Relaxed point defects in TiMoGa6 (P4/mmm)

Each is one defect in a periodic cell, named by the atoms that it adds and removes. Nearby atoms may have rearranged, and its site needn't be the most stable one. Unless it was free, the lattice is the bulk crystal's, which may come from another functional.

One Ga vacancy (Ga47Mo8Ti8), relaxed in r2SCAN:
63
Lattice="-7.5 -7.5 0 0 7.5 8.5896 -14.9999 14.9999 17.1792" pbc="T T T"
Ti -3.75 -3.75 0
Ga -5.631 -3.744 2.128
Ga -3.756 -1.869 2.128
Mo -9.361 -1.861 4.295
Mo -5.639 -1.861 4.295
Ga -7.5 0 4.295
Mo -5.639 1.861 4.295
Mo -1.93 1.93 4.295
Ga -3.75 3.75 4.295
Ga -9.376 0 6.472
Ga -7.5 1.876 6.472
Ga -5.631 3.744 6.461
Ga -3.744 5.631 6.461
Ga -5.634 5.634 8.538
Ga -9.366 1.866 8.641
Ti -11.25 3.75 8.59
Ti -7.5 3.75 8.59
Ti -3.75 7.5 8.59
Ga -15 1.876 10.707
Ga -11.256 1.869 10.718
Ga -13.131 3.744 10.718
Ga -9.369 3.756 10.718
Ga -11.244 5.631 10.718
Ga -7.5 5.624 10.707
Ga -9.376 7.5 10.707
Ga -5.624 7.5 10.707
Ga -15 3.768 12.884
Mo -16.93 5.57 12.884
Mo -13.07 5.57 12.884
Ga -11.268 7.5 12.884
Mo -13.07 9.43 12.884
Mo -9.361 9.361 12.884
Ga -11.25 11.25 12.884
Ga -15 5.67 14.931
Ga -16.83 7.5 14.931
Ga -13.17 7.5 14.931
Ga -15 9.33 14.931
Ga -11.244 9.369 15.051
Ga -9.369 11.244 15.051
Ga -13.131 11.256 15.051
Ga -11.256 13.131 15.051
Ti -15 7.5 17.14
Ga -16.866 9.366 17.128
Ga -13.134 9.366 17.128
Ga -9.366 13.134 17.128
Ga -20.633 9.366 17.231
Ti -15 11.25 17.179
Ga -16.866 13.134 17.231
Ga -13.134 13.134 17.231
Ti -15 15 17.218
Ti -11.25 15 17.179
Ga -18.744 9.369 19.307
Ga -16.869 11.244 19.307
Ga -15 13.17 19.428
Ga -16.83 15 19.428
Ga -13.17 15 19.428
Ga -15 16.83 19.428
Ga -18.732 15 21.474
Ga -15 18.732 21.474
Ga -18.756 16.869 23.641
Ga -16.869 18.756 23.641
Ga -20.624 15 23.652
Ga -15 20.624 23.652
